Relaxed surfaces of CaRh4As2 (P42/mnm)

Miller indices refer to the conventional cell with roughly a = 7.8 Å, c = 3.9 Å. A slab's termination, or an adsorbate's site, needn't be the most stable one. Unless it was free, the lattice is the bulk crystal's, which may come from another functional.

A (211) slab with H added as an adsorbate (16 As, 8 Ca, 1 H and 32 Rh atoms), relaxed in RPBE with the first 28 atoms held:
57
Lattice="8.7345 0 0 -3.4218 10.4602 0 0 0 24.4381" pbc="T T F"
As 4.572 1.522 6.398
Rh 2.335 9.834 6.415
As 0.169 1.373 6.57
Rh 3.881 7.435 6.742
Rh 2.332 2.533 6.906
Ca 5.257 4.578 6.961
Rh -0.116 3.746 7.196
Rh 2.094 5.35 7.231
Ca -0.788 9.825 7.165
Rh -0.511 6.404 7.396
As 1.547 7.784 7.445
Rh 6.669 1.64 7.695
As 6.061 7.544 7.741
Rh 4.816 9.834 7.819
Rh 4.153 1.691 8.888
As 2.861 3.846 8.989
Rh 2.28 9.817 9.092
As 7.176 3.649 9.17
Rh 0.595 4.922 9.496
Ca 3.551 6.909 9.629
Ca 0.938 1.668 9.659
Rh -1.931 6.079 9.663
Rh 0.379 7.729 9.657
Rh -2.172 8.826 9.891
As 0.033 10.131 10.188
Rh 4.974 3.947 10.282
As 4.381 9.893 10.364
Rh 6.493 1.619 10.469
Rh 2.418 4.002 11.468
As 1.115 6.191 11.576
Rh 3.948 1.669 11.664
As 5.457 5.948 11.749
Rh -1.077 7.25 12.042
Ca -0.762 3.953 12.276
Rh 5.113 8.354 12.278
Ca 1.939 9.181 12.318
Rh -1.316 10.009 12.279
Rh 8.296 0.689 12.452
As 1.73 1.974 12.761
Rh 3.215 6.275 12.86
As 6.066 1.768 12.959
Rh 4.764 3.928 13.05
Rh 0.678 6.242 14.118
Rh 2.247 3.976 14.236
As -0.587 8.509 14.189
As 3.932 8.273 14.483
Rh -2.737 9.662 14.542
Rh 0.307 1.865 14.742
Rh 6.823 0.261 14.767
Ca 6.271 6.244 14.784
Ca 3.623 1.043 14.966
Rh 6.603 3.093 15.023
Rh 1.598 8.614 15.21
As 0.025 4.241 15.383
As 4.349 4.08 15.54
Rh 3.146 6.221 15.54
H 2.055 10.2 15.846

A (211) slab with H added as an adsorbate (16 As, 8 Ca, 1 H and 32 Rh atoms), relaxed in RPBE with the first 28 atoms held:
57
Lattice="8.7345 0 0 -3.4218 10.4602 0 0 0 24.4381" pbc="T T F"
As 4.572 1.522 6.398
Rh 2.335 9.834 6.415
As 0.169 1.373 6.57
Rh 3.881 7.435 6.742
Rh 2.332 2.533 6.906
Ca 5.257 4.578 6.961
Rh -0.116 3.746 7.196
Rh 2.094 5.35 7.231
Ca -0.788 9.825 7.165
Rh -0.511 6.404 7.396
As 1.547 7.784 7.445
Rh 6.669 1.64 7.695
As 6.061 7.544 7.741
Rh 4.816 9.834 7.819
Rh 4.153 1.691 8.888
As 2.861 3.846 8.989
Rh 2.28 9.817 9.092
As 7.176 3.649 9.17
Rh 0.595 4.922 9.496
Ca 3.551 6.909 9.629
Ca 0.938 1.668 9.659
Rh -1.931 6.079 9.663
Rh 0.379 7.729 9.657
Rh -2.172 8.826 9.891
As 0.033 10.131 10.188
Rh 4.974 3.947 10.282
As 4.381 9.893 10.364
Rh 6.493 1.619 10.469
Rh 2.419 3.997 11.466
As 1.114 6.185 11.569
Rh 3.955 1.668 11.661
As 5.465 5.948 11.749
Rh -1.071 7.262 12.04
Ca -0.762 3.947 12.28
Rh 5.112 8.359 12.274
Ca 1.936 9.165 12.292
Rh -1.317 10.011 12.273
Rh 8.307 0.702 12.452
As 1.747 1.965 12.766
Rh 3.225 6.261 12.833
As 6.059 1.761 12.98
Rh 4.788 3.925 13.048
Rh 0.682 6.25 14.09
Rh 2.253 3.984 14.239
As -0.577 8.541 14.186
As 3.943 8.279 14.47
Rh -2.727 9.663 14.545
Rh 6.799 0.229 14.768
Rh 0.342 1.919 14.772
Ca 6.281 6.269 14.773
Ca 3.664 1.045 14.985
Rh 6.578 3.084 15.079
Rh 1.6 8.643 15.161
As 0.023 4.289 15.364
As 4.35 4.111 15.529
Rh 3.147 6.244 15.518
H 7.511 1.586 15.731

A (211) slab with H added as an adsorbate (16 As, 8 Ca, 1 H and 32 Rh atoms), relaxed in RPBE with the first 28 atoms held:
57
Lattice="8.7345 0 0 -3.4218 10.4602 0 0 0 24.4381" pbc="T T F"
As 4.572 1.522 6.398
Rh 2.335 9.834 6.415
As 0.169 1.373 6.57
Rh 3.881 7.435 6.742
Rh 2.332 2.533 6.906
Ca 5.257 4.578 6.961
Rh -0.116 3.746 7.196
Rh 2.094 5.35 7.231
Ca -0.788 9.825 7.165
Rh -0.511 6.404 7.396
As 1.547 7.784 7.445
Rh 6.669 1.64 7.695
As 6.061 7.544 7.741
Rh 4.816 9.834 7.819
Rh 4.153 1.691 8.888
As 2.861 3.846 8.989
Rh 2.28 9.817 9.092
As 7.176 3.649 9.17
Rh 0.595 4.922 9.496
Ca 3.551 6.909 9.629
Ca 0.938 1.668 9.659
Rh -1.931 6.079 9.663
Rh 0.379 7.729 9.657
Rh -2.172 8.826 9.891
As 0.033 10.131 10.188
Rh 4.974 3.947 10.282
As 4.381 9.893 10.364
Rh 6.493 1.619 10.469
Rh 2.426 4.013 11.459
Rh 3.939 1.676 11.649
As 1.115 6.188 11.575
As 5.465 5.949 11.755
Rh -1.07 7.261 12.038
Ca -0.772 3.958 12.268
Rh 5.121 8.371 12.273
Ca 1.934 9.176 12.306
Rh -1.304 10.006 12.282
Rh 8.336 0.708 12.446
As 1.735 1.985 12.755
Rh 3.226 6.275 12.84
As 6.049 1.759 12.958
Rh 4.769 3.923 13.051
Rh 0.674 6.234 14.11
Rh 2.242 3.974 14.22
As -0.57 8.504 14.185
As 3.911 8.257 14.474
Rh -2.741 9.62 14.561
Rh 6.798 0.239 14.696
Rh 0.297 1.865 14.79
Ca 6.269 6.242 14.786
Ca 3.609 1.018 14.983
Rh 6.574 3.076 15.034
Rh 1.594 8.636 15.201
As 0.005 4.241 15.353
As 4.327 4.076 15.537
Rh 3.135 6.218 15.535
H 1.018 0.486 15.675

A (211) slab (16 As, 8 Ca and 32 Rh atoms), relaxed in RPBE with the first 28 atoms held:
56
Lattice="8.7345 0 0 -3.4218 10.4602 0 0 0 24.4381" pbc="T T F"
As 4.572 1.522 6.398
Rh 2.335 9.834 6.415
As 0.169 1.373 6.57
Rh 3.881 7.435 6.742
Rh 2.332 2.533 6.906
Ca 5.257 4.578 6.961
Rh -0.116 3.746 7.196
Rh 2.094 5.35 7.231
Ca -0.788 9.825 7.165
Rh -0.511 6.404 7.396
As 1.547 7.784 7.445
Rh 6.669 1.64 7.695
As 6.061 7.544 7.741
Rh 4.816 9.834 7.819
Rh 4.153 1.691 8.888
As 2.861 3.846 8.989
Rh 2.28 9.817 9.092
As 7.176 3.649 9.17
Rh 0.595 4.922 9.496
Ca 3.551 6.909 9.629
Ca 0.938 1.668 9.659
Rh -1.931 6.079 9.663
Rh 0.379 7.729 9.657
Rh -2.172 8.826 9.891
As 0.033 10.131 10.188
Rh 4.974 3.947 10.282
As 4.381 9.893 10.364
Rh 6.493 1.619 10.469
Rh 2.418 4.005 11.467
As 1.11 6.192 11.574
Rh 3.939 1.676 11.653
As 5.46 5.952 11.749
Rh -1.069 7.26 12.045
Ca -0.758 3.956 12.278
Rh 5.117 8.354 12.281
Ca 1.944 9.172 12.306
Rh -1.311 10.008 12.275
Rh 8.32 0.702 12.441
As 1.737 1.975 12.769
Rh 3.21 6.269 12.841
As 6.05 1.779 12.948
Rh 4.759 3.932 13.05
Rh 0.674 6.248 14.119
Rh 2.242 3.982 14.242
As -0.573 8.54 14.194
As 3.948 8.298 14.495
Rh -2.733 9.685 14.539
Rh 6.816 0.271 14.702
Rh 0.288 1.881 14.737
Ca 6.278 6.256 14.771
Ca 3.665 1.04 14.973
Rh 6.577 3.092 15.03
Rh 1.612 8.647 15.185
As 0.007 4.251 15.367
As 4.336 4.1 15.539
Rh 3.155 6.249 15.522

A (211) slab with S added as an adsorbate (16 As, 8 Ca, 32 Rh and 1 S atoms), relaxed in RPBE with the first 28 atoms held:
57
Lattice="8.7345 0 0 -3.4218 10.4602 0 0 0 24.4381" pbc="T T F"
As 4.572 1.522 6.398
Rh 2.335 9.834 6.415
As 0.169 1.373 6.57
Rh 3.881 7.435 6.742
Rh 2.332 2.533 6.906
Ca 5.257 4.578 6.961
Rh -0.116 3.746 7.196
Rh 2.094 5.35 7.231
Ca -0.788 9.825 7.165
Rh -0.511 6.404 7.396
As 1.547 7.784 7.445
Rh 6.669 1.64 7.695
As 6.061 7.544 7.741
Rh 4.816 9.834 7.819
Rh 4.153 1.691 8.888
As 2.861 3.846 8.989
Rh 2.28 9.817 9.092
As 7.176 3.649 9.17
Rh 0.595 4.922 9.496
Ca 3.551 6.909 9.629
Ca 0.938 1.668 9.659
Rh -1.931 6.079 9.663
Rh 0.379 7.729 9.657
Rh -2.172 8.826 9.891
As 0.033 10.131 10.188
Rh 4.974 3.947 10.282
As 4.381 9.893 10.364
Rh 6.493 1.619 10.469
Rh 2.415 3.994 11.466
As 1.111 6.19 11.572
Rh 3.96 1.662 11.678
As 5.456 5.945 11.749
Rh -1.08 7.249 12.038
Ca -0.763 3.948 12.277
Rh 5.114 8.353 12.266
Ca 1.932 9.185 12.32
Rh -1.312 10.004 12.283
Rh 8.284 0.676 12.466
As 1.742 1.964 12.769
Rh 3.211 6.273 12.849
As 6.069 1.76 12.974
Rh 4.762 3.932 13.054
Rh 0.681 6.256 14.109
Rh 2.234 3.989 14.226
As -0.58 8.503 14.198
As 3.943 8.25 14.452
Rh -2.734 9.653 14.547
Rh 0.31 1.875 14.737
Rh 6.874 0.273 14.835
Ca 6.287 6.243 14.794
Rh 6.602 3.098 15.021
Ca 3.528 1.078 15.09
Rh 1.602 8.571 15.284
As 0.028 4.239 15.392
As 4.342 4.103 15.529
Rh 3.142 6.232 15.538
S 2.075 10.386 16.62

A (211) slab with S added as an adsorbate (16 As, 8 Ca, 32 Rh and 1 S atoms), relaxed in RPBE with the first 28 atoms held:
57
Lattice="8.7345 0 0 -3.4218 10.4602 0 0 0 24.4381" pbc="T T F"
As 4.572 1.522 6.398
Rh 2.335 9.834 6.415
As 0.169 1.373 6.57
Rh 3.881 7.435 6.742
Rh 2.332 2.533 6.906
Ca 5.257 4.578 6.961
Rh -0.116 3.746 7.196
Rh 2.094 5.35 7.231
Ca -0.788 9.825 7.165
Rh -0.511 6.404 7.396
As 1.547 7.784 7.445
Rh 6.669 1.64 7.695
As 6.061 7.544 7.741
Rh 4.816 9.834 7.819
Rh 4.153 1.691 8.888
As 2.861 3.846 8.989
Rh 2.28 9.817 9.092
As 7.176 3.649 9.17
Rh 0.595 4.922 9.496
Ca 3.551 6.909 9.629
Ca 0.938 1.668 9.659
Rh -1.931 6.079 9.663
Rh 0.379 7.729 9.657
Rh -2.172 8.826 9.891
As 0.033 10.131 10.188
Rh 4.974 3.947 10.282
As 4.381 9.893 10.364
Rh 6.493 1.619 10.469
Rh 2.43 3.997 11.455
As 1.114 6.183 11.568
Rh 3.948 1.669 11.665
As 5.471 5.939 11.749
Rh -1.07 7.269 12.035
Ca -0.775 3.946 12.278
Rh 5.134 8.36 12.281
Ca 1.926 9.171 12.287
Rh -1.314 10.004 12.272
Rh 8.301 0.704 12.459
As 1.723 1.962 12.754
Rh 3.232 6.258 12.823
As 6.071 1.732 13.012
Rh 4.789 3.916 13.052
Rh 0.669 6.253 14.092
Rh 2.231 3.98 14.198
As -0.578 8.52 14.176
As 3.891 8.21 14.425
Rh -2.742 9.585 14.622
Ca 6.263 6.26 14.8
Rh 6.863 0.229 14.869
Rh 0.423 1.914 14.893
Ca 3.673 1.02 14.999
Rh 6.602 3.119 15.05
Rh 1.607 8.641 15.148
As 0.02 4.302 15.371
As 4.335 4.07 15.53
Rh 3.12 6.195 15.527
S 8.552 0.344 16.404

A (211) slab with S added as an adsorbate (16 As, 8 Ca, 32 Rh and 1 S atoms), relaxed in RPBE with the first 28 atoms held:
57
Lattice="8.7345 0 0 -3.4218 10.4602 0 0 0 24.4381" pbc="T T F"
As 4.572 1.522 6.398
Rh 2.335 9.834 6.415
As 0.169 1.373 6.57
Rh 3.881 7.435 6.742
Rh 2.332 2.533 6.906
Ca 5.257 4.578 6.961
Rh -0.116 3.746 7.196
Rh 2.094 5.35 7.231
Ca -0.788 9.825 7.165
Rh -0.511 6.404 7.396
As 1.547 7.784 7.445
Rh 6.669 1.64 7.695
As 6.061 7.544 7.741
Rh 4.816 9.834 7.819
Rh 4.153 1.691 8.888
As 2.861 3.846 8.989
Rh 2.28 9.817 9.092
As 7.176 3.649 9.17
Rh 0.595 4.922 9.496
Ca 3.551 6.909 9.629
Ca 0.938 1.668 9.659
Rh -1.931 6.079 9.663
Rh 0.379 7.729 9.657
Rh -2.172 8.826 9.891
As 0.033 10.131 10.188
Rh 4.974 3.947 10.282
As 4.381 9.893 10.364
Rh 6.493 1.619 10.469
Rh 2.42 4.004 11.465
Rh 3.944 1.676 11.649
As 1.114 6.184 11.567
As 5.471 5.953 11.746
Rh -1.079 7.269 12.039
Ca -0.751 3.938 12.314
Rh 5.116 8.375 12.291
Ca 1.935 9.157 12.27
Rh -1.322 10.02 12.273
Rh 8.288 0.693 12.492
As 1.741 1.972 12.762
Rh 3.241 6.248 12.83
As 6.056 1.77 12.983
Rh 4.827 3.932 13.057
Rh 0.69 6.273 14.073
Rh 2.249 3.979 14.22
As -0.574 8.548 14.172
As 3.959 8.263 14.474
Rh -2.704 9.644 14.577
Rh 6.838 0.239 14.811
Ca 6.308 6.257 14.787
Rh 0.362 1.938 14.853
Ca 3.658 1.045 14.989
Rh 1.619 8.638 15.115
Rh 6.536 3.013 15.194
As 0.077 4.353 15.413
As 4.352 4.126 15.5
Rh 3.14 6.241 15.525
S 7.613 1.433 16.547
